Relaxed structures: Fm-3m SrO(100) on I-42d CaGeN2(100)

6 cells of SrO(100) on 2 of CaGeN2(100), with [011] along [001]; the film is strained by −0.5% and −2.9% in the plane and +1.1% along its normal. The learned potential PET-MAD placed the film on the substrate, for up to three pairs of terminations. DFT then relaxed up to 6 Å on each side of the interface, with the rest of the substrate held and the rest of the film rigid, and the same atoms of each slab alone.

The strained slab of Fm-3m SrO(100) alone (42 O and 42 Sr atoms), relaxed in r2SCAN+rVV10:
84
Lattice="0 7.0669 0 -10.8705 0 0 0 0 28.8" pbc="T T F"
Sr -8.313 3.292 6.634
Sr -4.69 3.292 6.634
Sr -1.066 3.292 6.634
Sr -8.313 6.825 6.634
Sr -4.69 6.825 6.634
Sr -1.066 6.825 6.634
O -10.125 1.525 6.698
O -6.501 1.525 6.698
O -2.878 1.525 6.698
O -10.125 5.058 6.698
O -6.501 5.058 6.698
O -2.878 5.058 6.698
Sr -10.125 1.526 9.206
Sr -6.502 1.526 9.206
Sr -2.878 1.526 9.206
O -8.313 3.292 9.179
O -4.69 3.292 9.179
O -1.066 3.292 9.179
Sr -10.125 5.059 9.206
Sr -6.502 5.059 9.206
Sr -2.878 5.059 9.206
O -8.313 6.826 9.179
O -4.69 6.826 9.179
O -1.066 6.826 9.179
O -10.124 1.526 11.797
O -6.501 1.526 11.797
O -2.877 1.526 11.797
Sr -8.313 3.292 11.797
Sr -4.689 3.292 11.797
Sr -1.066 3.292 11.797
O -10.124 5.059 11.797
O -6.501 5.059 11.797
O -2.877 5.059 11.797
Sr -8.313 6.826 11.797
Sr -4.689 6.826 11.797
Sr -1.066 6.826 11.797
Sr -10.124 1.526 14.4
Sr -6.501 1.526 14.4
Sr -2.877 1.526 14.4
O -8.313 3.292 14.4
O -4.689 3.292 14.4
O -1.066 3.292 14.4
Sr -10.124 5.059 14.4
Sr -6.501 5.059 14.4
Sr -2.877 5.059 14.4
O -8.313 6.826 14.4
O -4.689 6.826 14.4
O -1.066 6.826 14.4
O -10.124 1.526 17.003
O -6.501 1.526 17.003
O -2.877 1.526 17.003
Sr -8.313 3.292 17.003
Sr -4.689 3.292 17.003
Sr -1.066 3.292 17.003
O -10.124 5.059 17.003
O -6.501 5.059 17.003
O -2.877 5.059 17.003
Sr -8.313 6.826 17.003
Sr -4.689 6.826 17.003
Sr -1.066 6.826 17.003
Sr -10.125 1.527 19.606
Sr -6.501 1.527 19.606
Sr -2.878 1.527 19.606
O -8.313 3.295 19.601
O -4.69 3.295 19.601
O -1.066 3.295 19.601
Sr -10.125 5.061 19.606
Sr -6.501 5.061 19.606
Sr -2.878 5.061 19.606
O -8.313 6.828 19.601
O -4.69 6.828 19.601
O -1.066 6.828 19.601
O -10.125 1.522 22.105
O -6.501 1.522 22.105
O -2.878 1.522 22.105
O -10.125 5.056 22.105
O -6.501 5.056 22.105
O -2.878 5.056 22.105
Sr -8.313 3.292 22.185
Sr -4.689 3.292 22.185
Sr -1.066 3.292 22.185
Sr -8.313 6.826 22.185
Sr -4.689 6.826 22.185
Sr -1.066 6.826 22.185
